Relaxed surfaces of HgZn2Te3 (Imm2)

Miller indices refer to the conventional cell with roughly a = 4.4 Å, b = 13.2 Å, c = 6.2 Å. A slab's termination, or an adsorbate's site, needn't be the most stable one. Unless it was free, the lattice is the bulk crystal's, which may come from another functional.

A (010) slab (2 Hg, 6 Te and 4 Zn atoms), relaxed in r2SCAN+rVV10 with the first 4 atoms held:
12
Lattice="4.3859 0 0 0 6.2506 0 0 0 25.2119" pbc="T T F"
Te 2.193 1.478 11.409
Zn 0 0.002 11.494
Hg 2.193 3.092 13.718
Te 0 4.855 13.718
Te 2.193 1.87 6.911
Hg 0 0.42 7.731
Zn 2.193 3.05 9.244
Te 0 4.548 9.479
Te 2.193 1.432 15.996
Zn 0 6.182 16.014
Zn 2.193 3.527 17.497
Te 0 4.719 18.188

A (100) slab (5 Hg, 15 Te and 10 Zn atoms), relaxed in r2SCAN+rVV10:
30
Lattice="6.2506 0 0 0 13.176 0 0 0 23.0319" pbc="T T F"
Te 4.84 6.588 6.795
Te 4.558 2.344 6.982
Te 4.558 10.832 6.982
Hg 5.858 0 7.649
Zn 5.911 4.418 7.686
Zn 5.911 8.758 7.686
Hg 3.3 6.588 9.142
Te 1.849 0 9.293
Zn 3.267 2.234 9.261
Zn 3.267 10.942 9.261
Te 1.611 4.31 9.363
Te 1.611 8.866 9.363
Hg 0.105 0 11.516
Te 4.698 2.309 11.516
Zn 0.094 4.393 11.516
Te 4.892 6.588 11.516
Zn 0.094 8.783 11.516
Te 4.698 10.867 11.516
Te 1.849 0 13.739
Te 1.611 4.31 13.669
Te 1.611 8.866 13.669
Zn 3.267 2.234 13.771
Zn 3.267 10.942 13.771
Hg 3.3 6.588 13.89
Zn 5.911 4.418 15.346
Zn 5.911 8.758 15.346
Hg 5.858 0 15.383
Te 4.558 2.344 16.05
Te 4.558 10.832 16.05
Te 4.84 6.588 16.237

A (010) slab (2 Hg, 6 Te and 4 Zn atoms), relaxed in r2SCAN+rVV10:
12
Lattice="4.3859 0 0 0 6.2506 0 0 0 25.4658" pbc="T T F"
Te 2.193 1.492 6.898
Zn 0 0.374 7.736
Hg 2.193 2.957 9.276
Te 0 4.743 9.498
Te 2.193 1.414 11.684
Zn 0 6.172 11.727
Zn 2.193 3.047 13.739
Te 0 4.539 13.782
Te 2.193 1.617 15.968
Hg 0 6.082 16.19
Zn 2.193 3.5 17.73
Te 0 4.617 18.567

A (132) slab (5 Hg, 15 Te and 10 Zn atoms), relaxed in r2SCAN+rVV10 with the first 6 atoms held:
30
Lattice="7.6144 0 0 0.0392 10.771 0 0 0 23.3025" pbc="T T F"
Te 3.766 8.114 11.534
Hg 6.365 3.596 11.627
Te 1.411 4.523 11.647
Zn 3.814 10.756 11.638
Zn 1.311 7.165 11.666
Te 6.273 0.787 11.768
Te 6.337 0.935 6.946
Te 1.362 4.199 7.1
Te 4.09 8.124 7.073
Hg 1.738 6.853 7.747
Zn 6.649 3.349 7.806
Zn 4.216 10.595 7.809
Hg 7.517 0.03 9.316
Zn 2.515 3.605 9.386
Te 4.993 4.573 9.353
Zn 5.056 7.237 9.351
Te 2.599 0.957 9.492
Te 7.572 7.984 9.56
Te 2.445 0.934 13.709
Te 0.09 8.105 13.825
Zn 2.493 3.575 13.902
Te 4.994 4.427 13.947
Zn 7.64 10.762 13.944
Hg 4.97 7.276 13.985
Zn 6.735 3.287 15.454
Zn 1.62 6.886 15.503
Hg 4.18 10.53 15.565
Te 1.355 4.389 16.121
Te 6.602 0.828 16.221
Te 3.78 7.937 16.442

A (130) slab (10 Hg, 30 Te and 20 Zn atoms), relaxed in r2SCAN+rVV10:
60
Lattice="6.2506 0 0 0 18.6209 0 0 0 29.8171" pbc="T T F"
Hg 0.048 6.269 8.369
Te 1.965 4.485 8.51
Te 4.63 14.271 8.537
Te 4.436 1.59 8.571
Te 1.609 10.584 8.574
Zn 6.218 12.405 8.568
Zn 6.22 18.543 8.609
Te 4.386 8.03 8.726
Te 1.735 16.858 8.736
Hg 0.039 3.119 10.176
Zn 3.121 6.2 10.225
Zn 6.212 9.283 10.247
Hg 3.092 12.471 10.17
Zn 6.243 15.517 10.278
Zn 3.141 18.561 10.251
Te 1.454 7.64 11.717
Te 1.715 1.523 11.805
Te 4.625 4.724 11.845
Te 4.834 10.917 11.787
Te 4.643 17.003 11.778
Te 1.461 14.021 11.897
Zn 3.144 3.115 13.336
Zn 6.239 6.169 13.34
Hg 3.073 9.313 13.297
Zn 3.117 15.502 13.327
Hg 6.227 0.02 13.431
Zn 6.242 12.433 13.407
Te 1.473 4.547 14.805
Te 4.597 13.909 14.838
Te 4.851 7.782 14.876
Te 1.726 17.05 14.941
Te 4.598 1.665 15.013
Te 1.472 10.923 14.979
Hg 3.101 6.191 16.387
Zn 3.117 12.399 16.41
Zn 3.114 0.042 16.477
Zn 0.019 3.097 16.481
Zn 6.243 9.33 16.49
Hg 6.198 15.519 16.52
Te 4.586 10.812 17.92
Te 1.5 1.488 17.972
Te 4.84 4.689 18.012
Te 1.518 7.829 18.039
Te 1.709 13.915 18.03
Te 4.579 17.193 18.1
Zn 3.118 9.315 19.539
Zn 6.246 0.011 19.592
Hg 3.165 3.092 19.641
Zn 0.016 6.271 19.566
Hg 6.217 12.361 19.647
Zn 3.087 15.549 19.571
Te 4.861 7.974 21.082
Te 1.261 16.802 21.091
Te 1.31 4.622 21.246
Zn 3.094 6.289 21.208
Zn 3.092 12.427 21.249
Te 4.735 14.248 21.243
Te 5.09 1.727 21.307
Te 1.504 10.561 21.281
Hg 3.173 18.563 21.448
